Relaxed surfaces of MgIr3Ge2 (Pnma)

Miller indices refer to the conventional cell with roughly a = 6.3 Å, b = 4.0 Å, c = 14.5 Å. A slab's termination, or an adsorbate's site, needn't be the most stable one. Unless it was free, the lattice is the bulk crystal's, which may come from another functional.

A (001) slab (8 Ge, 12 Ir and 4 Mg atoms), relaxed in r2SCAN:
24
Lattice="4.0455 0 0 0 6.4581 0 0 0 26.668" pbc="T T F"
Ge 3.034 1.432 7.446
Mg 3.034 4.56 7.351
Ir 1.011 0.011 7.747
Ir 1.011 2.726 8.062
Ge 1.011 4.748 9.422
Ir 3.034 0.13 9.711
Ir 3.034 3.196 10.178
Ge 1.011 1.593 10.303
Ir 1.011 5.891 11.566
Ge 3.034 4.649 12.235
Ir 1.011 3.098 12.302
Mg 3.034 1.174 12.368
Mg 1.011 5.284 14.3
Ge 1.011 1.809 14.433
Ir 3.034 3.36 14.366
Ir 3.034 0.567 15.102
Ge 3.034 4.865 16.365
Ir 1.011 3.262 16.49
Ir 1.011 6.328 16.957
Ge 3.034 1.71 17.246
Ir 3.034 3.732 18.606
Ir 3.034 6.447 18.921
Ge 1.011 5.026 19.222
Mg 1.011 1.898 19.317

A (210) slab (40 Ge, 60 Ir and 20 Mg atoms), relaxed in r2SCAN:
120
Lattice="10.3523 0 0 0 14.1721 0 0 0 26.0027" pbc="T T F"
Ge 1.316 9.937 7.273
Ge 6.493 11.321 7.273
Ge 6.685 1.225 7.528
Ge 1.509 5.861 7.528
Mg 1.771 0.899 7.699
Ir 9.175 1.158 7.693
Ir 3.999 5.928 7.693
Mg 6.948 6.187 7.699
Ir 4.23 10.433 7.803
Ir 9.406 10.825 7.803
Ir 4.295 1.92 7.944
Ir 9.471 5.166 7.944
Ir 7.09 9.115 8.038
Ir 1.914 12.143 8.038
Mg 9.706 7.941 8.072
Mg 4.529 13.317 8.072
Ge 4.872 8.081 8.158
Ge 10.048 13.177 8.158
Ir 2.273 8.073 8.423
Ir 7.449 13.185 8.423
Ge 0.054 3.011 8.471
Ge 5.231 4.075 8.471
Ir 7.587 3.245 8.675
Ir 2.411 3.842 8.675
Ge 8.482 9.841 9.833
Ge 3.306 11.418 9.833
Ir 0.765 10.212 9.855
Ir 5.942 11.046 9.855
Ir 6.091 0.987 9.968
Ir 0.915 6.099 9.968
Ge 3.572 1.28 10.123
Ge 8.748 5.806 10.123
Mg 8.948 0.929 10.309
Mg 3.771 6.157 10.309
Ir 1.191 1.934 10.385
Ir 6.368 5.152 10.385
Ir 3.972 9.072 10.363
Ir 9.148 12.187 10.363
Mg 6.567 7.944 10.613
Mg 1.391 13.314 10.613
Ge 1.731 8.205 10.919
Ge 6.908 13.053 10.919
Ir 9.515 8.014 11.019
Ir 4.339 13.244 11.019
Ge 7.108 2.909 11.118
Ge 1.932 4.177 11.118
Ir 4.638 3.092 11.422
Ir 9.814 3.994 11.422
Ir 7.8 10.183 12.14
Ir 2.624 11.076 12.14
Ge 5.288 9.908 12.225
Ge 0.112 11.351 12.225
Ir 2.904 0.966 12.525
Ir 8.08 6.12 12.525
Ge 0.365 1.238 12.568
Ge 5.541 5.848 12.568
Mg 5.768 0.906 12.843
Mg 0.592 6.18 12.843
Ir 8.392 2.002 12.952
Ir 3.215 5.084 12.952
Ir 0.813 9.088 13.051
Ir 5.989 12.171 13.051
Mg 3.436 7.992 13.159
Mg 8.613 13.266 13.159
Ge 8.84 8.324 13.435
Ge 3.663 12.935 13.435
Ir 6.301 8.052 13.478
Ir 1.125 13.206 13.478
Ge 3.917 2.821 13.778
Ge 9.093 4.265 13.778
Ir 1.405 3.097 13.863
Ir 6.581 3.989 13.863
Ir 4.567 10.178 14.581
Ir 9.743 11.08 14.581
Ge 2.096 9.995 14.884
Ge 7.273 11.263 14.884
Ir 10.042 0.928 14.984
Ir 4.866 6.158 14.984
Ge 7.473 1.119 15.084
Ge 2.297 5.967 15.084
Mg 2.638 0.858 15.389
Mg 7.814 6.228 15.389
Ir 5.233 1.986 15.639
Ir 0.057 5.101 15.639
Ir 8.013 9.02 15.618
Ir 2.837 12.238 15.618
Mg 0.257 8.015 15.694
Mg 5.433 13.243 15.694
Ge 5.633 8.366 15.88
Ge 0.457 12.892 15.88
Ir 3.114 8.073 16.035
Ir 8.29 13.185 16.035
Ir 8.439 3.126 16.148
Ir 3.263 3.96 16.148
Ge 0.723 2.755 16.169
Ge 5.899 4.331 16.169
Ir 1.618 10.331 17.328
Ir 6.794 10.928 17.328
Ge 9.15 10.097 17.531
Ge 3.974 11.161 17.531
Ir 6.932 0.987 17.58
Ir 1.756 6.099 17.58
Ge 4.333 0.995 17.845
Ge 9.509 6.091 17.845
Mg 9.852 0.855 17.931
Mg 4.675 6.231 17.931
Ir 2.115 2.029 17.965
Ir 7.291 5.057 17.965
Ir 4.91 9.006 18.059
Ir 10.086 12.252 18.059
Ir 4.975 3.347 18.199
Ir 10.151 3.739 18.199
Mg 7.433 7.985 18.304
Ir 0.03 8.244 18.31
Ir 5.206 13.014 18.31
Mg 2.257 13.273 18.304
Ge 2.52 8.311 18.475
Ge 7.696 12.947 18.475
Ge 7.888 2.851 18.73
Ge 2.712 4.235 18.73

A (212) slab (40 Ge, 60 Ir and 20 Mg atoms), relaxed in r2SCAN with the first 42 atoms held:
120
Lattice="10.3523 0 0 -4.0287 15.0441 0 0 0 25.4625" pbc="T T F"
Ir -0.207 12.391 10.642
Ge -2.718 12.157 10.661
Mg 5.751 10.013 10.834
Ir 7.548 3.574 10.931
Ir 4.969 13.248 10.947
Ir 3.085 11.037 11.096
Ge 2.459 13.418 11.11
Ir -1.755 9.962 11.16
Ge 0.78 10.191 11.17
Ge 4.677 7.393 11.915
Ir 7.211 7.622 11.925
Ge 2.998 4.167 11.975
Ir 2.372 6.547 11.99
Ir 0.487 4.337 12.138
Ir -2.091 14.01 12.154
Mg -0.294 7.571 12.251
Ir 5.663 5.193 12.443
Ge 8.174 5.428 12.424
Ir 9.226 1.935 12.578
Mg 0.574 14.97 12.599
Ge 6.691 2.119 12.715
Ge 5.956 14.619 12.747
Mg 1.72 1.768 12.863
Ir 3.421 14.803 12.884
Ge 4.473 11.31 13.039
Ir 6.984 11.545 13.02
Mg 2.589 9.166 13.211
Ir 4.386 2.727 13.308
Ir 1.808 12.401 13.324
Ir 5.436 9.115 13.537
Ge -2.382 9.344 13.548
Ir -0.077 10.19 13.473
Ge -0.703 12.571 13.488
Ge 1.515 6.546 14.292
Ir 4.05 6.776 14.303
Ge -0.164 3.32 14.352
Ir -0.79 5.7 14.367
Ir 7.678 3.49 14.515
Ir 5.099 13.164 14.532
Mg 6.897 6.725 14.629
Ir 2.501 4.346 14.82
Ge 5.012 4.581 14.801
Ge -0.971 5.866 7.199
Ge 0.899 9.041 7.252
Ge 5.831 1.728 7.432
Ir -1.451 8.241 7.372
Mg 6.224 9.031 7.374
Ge 4.394 6.456 7.479
Ir 3.382 8.649 7.568
Ir 7.551 0.192 7.811
Ir 5.067 4.003 7.83
Ir 7.005 6.136 7.804
Ir 1.445 6.696 7.793
Mg 0.85 1.511 7.938
Ge 2.599 3.761 7.883
Mg 7.925 3.502 8.132
Ge 0.188 12.894 8.21
Ir 3.589 1.542 8.29
Ir 0.266 4.228 8.426
Mg -1.615 10.793 8.379
Ge 4.06 10.649 8.616
Ge 5.699 14.312 8.558
Ir -2.095 13.88 8.748
Ir 1.443 10.859 8.799
Ir 6.134 11.925 8.779
Ir 3.328 12.958 8.898
Ir 1.253 14.709 9.377
Ge 7.821 8.121 9.544
Ir 5.36 7.574 9.586
Ir 0.043 8.426 9.627
Ir 3.375 5.324 9.651
Ge 6.004 5.142 9.822
Mg 2.761 8.369 10.033
Ir -1.485 5.937 10.097
Ge 0.932 6.103 10.085
Ir 2.039 2.783 10.23
Ge 2.918 0.377 10.346
Mg 7.829 0.825 10.292
Ge -0.494 2.916 10.316
Mg 4.916 2.637 10.392
Ir 0.293 0.558 10.491
Ir 6.03 1.135 14.972
Ge 3.406 1.317 15.117
Ge 2.788 13.821 15.147
Mg -2.622 14.101 15.07
Mg 8.847 0.868 15.17
Ir 0.256 13.955 15.232
Mg -0.466 8.368 15.43
Ge 1.363 10.635 15.378
Ir 3.78 10.8 15.365
Ge 6.643 11.596 15.641
Ir 2.252 8.311 15.836
Ir -1.081 11.414 15.812
Ge 4.826 8.617 15.918
Ir 7.287 9.164 15.876
Ir 1.042 2.028 16.086
Ir 9.319 3.779 16.565
Ir 4.39 2.858 16.714
Ir 6.513 4.813 16.684
Ir 0.851 5.879 16.664
Ge 8.587 6.088 16.846
Ge 6.948 2.426 16.904
Ir 2.029 12.509 17.036
Mg 3.91 5.945 17.083
Ir 2.735 0.151 17.173
Ge 2.107 3.843 17.253
Mg 4.722 13.236 17.331
Mg 5.474 0.183 17.524
Ir -2.772 12.735 17.632
Ge -0.304 12.976 17.58
Ir 9.124 1.502 17.652
Ir 0.849 10.042 17.669
Ir 5.642 10.601 17.658
Ir -1.087 8.089 17.895
Ge -2.099 10.282 17.983
Ge -3.536 15.01 18.03
Mg 6.423 7.707 18.089
Ir 3.746 8.496 18.09
Ge 1.396 7.696 18.21
Ge 3.266 10.872 18.263

A (101) slab (16 Ge, 24 Ir and 8 Mg atoms), relaxed in r2SCAN:
48
Lattice="4.0455 0 0 0 15.5742 0 0 0 25.7091" pbc="T T F"
Ge 1.011 0.385 7.083
Ir 1.011 2.783 7.374
Mg 3.034 13.963 7.773
Ge 1.011 7.233 8.134
Ir 3.034 1.139 8.324
Mg 3.034 4.521 8.284
Ir 3.034 11.259 8.425
Ir 1.011 9.444 9.152
Ge 1.011 12.34 9.226
Ir 1.011 14.856 9.345
Ir 3.034 7.432 9.5
Ge 1.011 3.095 9.656
Ir 1.011 5.509 10.001
Ge 3.034 9.793 10.438
Ir 3.034 13.284 10.509
Ge 3.034 0.185 10.61
Ir 3.034 3.582 11.108
Ir 1.011 1.394 11.344
Ge 3.034 5.999 11.482
Ir 1.011 11.47 11.577
Mg 1.011 8.234 11.655
Mg 1.011 14.29 12.3
Ge 3.034 12.363 12.762
Ge 1.011 3.211 12.948
Ir 1.011 5.719 12.854
Ir 3.034 9.855 12.855
Mg 3.034 1.284 13.41
Ir 3.034 4.104 14.132
Mg 3.034 7.34 14.054
Ge 1.011 9.575 14.227
Ir 3.034 14.18 14.365
Ir 1.011 11.992 14.601
Ge 1.011 15.389 15.099
Ir 1.011 2.29 15.2
Ge 1.011 5.781 15.271
Ir 3.034 10.065 15.708
Ge 3.034 12.479 16.053
Ir 1.011 8.143 16.209
Ir 3.034 0.718 16.364
Ge 3.034 3.235 16.483
Ir 3.034 6.131 16.557
Ir 1.011 4.315 17.284
Mg 1.011 11.054 17.425
Ir 1.011 14.435 17.385
Ge 3.034 8.341 17.575
Mg 1.011 1.611 17.936
Ir 3.034 12.791 18.335
Ge 3.034 15.189 18.626
